Relaxed structures: ZrS2 on WSTe

In the stack, the two sheets are strained by up to about 3% to share a cell.

The stack (S23Te9W9Zr7), relaxed in r2SCAN+rVV10:
48
Lattice="9.8921 0 0 -4.946 8.5668 0 0 0 23.8132" pbc="T T F"
S 0.001 1.902 6.981
S 3.299 1.904 6.981
S 6.594 1.903 6.982
S -1.65 4.758 6.979
S 1.65 4.76 6.978
S 4.946 4.759 6.982
S -3.298 7.615 6.982
S -0.001 7.617 6.98
S 3.297 7.616 6.982
W 0 -0.001 8.474
W 3.296 0.001 8.473
W 6.593 0 8.473
W 1.651 2.856 8.469
W 4.947 2.856 8.474
W 8.244 2.852 8.47
W -0.001 5.712 8.465
W 3.299 5.713 8.471
W 6.594 5.71 8.472
Te 0.006 1.905 10.392
Te 3.299 1.907 10.397
Te 6.596 1.902 10.398
Te -1.647 4.753 10.386
Te 1.647 4.764 10.383
Te 4.946 4.76 10.397
Te -3.297 7.612 10.398
Te -0.006 7.613 10.391
Te 3.294 7.617 10.397
S 2.43 0.576 13.95
S 8.783 1.803 13.952
S 5.255 3.025 13.95
S 1.723 4.245 13.964
S -1.81 5.479 13.959
S 4.55 6.696 13.95
S 1.022 7.922 13.954
Zr 0.31 0.169 15.373
Zr 6.669 1.393 15.377
Zr 3.138 2.617 15.378
Zr -0.397 3.84 15.378
Zr 5.962 5.067 15.377
Zr 2.43 6.29 15.378
Zr -1.104 7.513 15.378
S 4.549 0.987 16.788
S 1.016 2.208 16.785
S 7.375 3.434 16.786
S 3.844 4.658 16.787
S 0.31 5.882 16.787
S -3.224 7.107 16.788
S 3.137 8.328 16.786
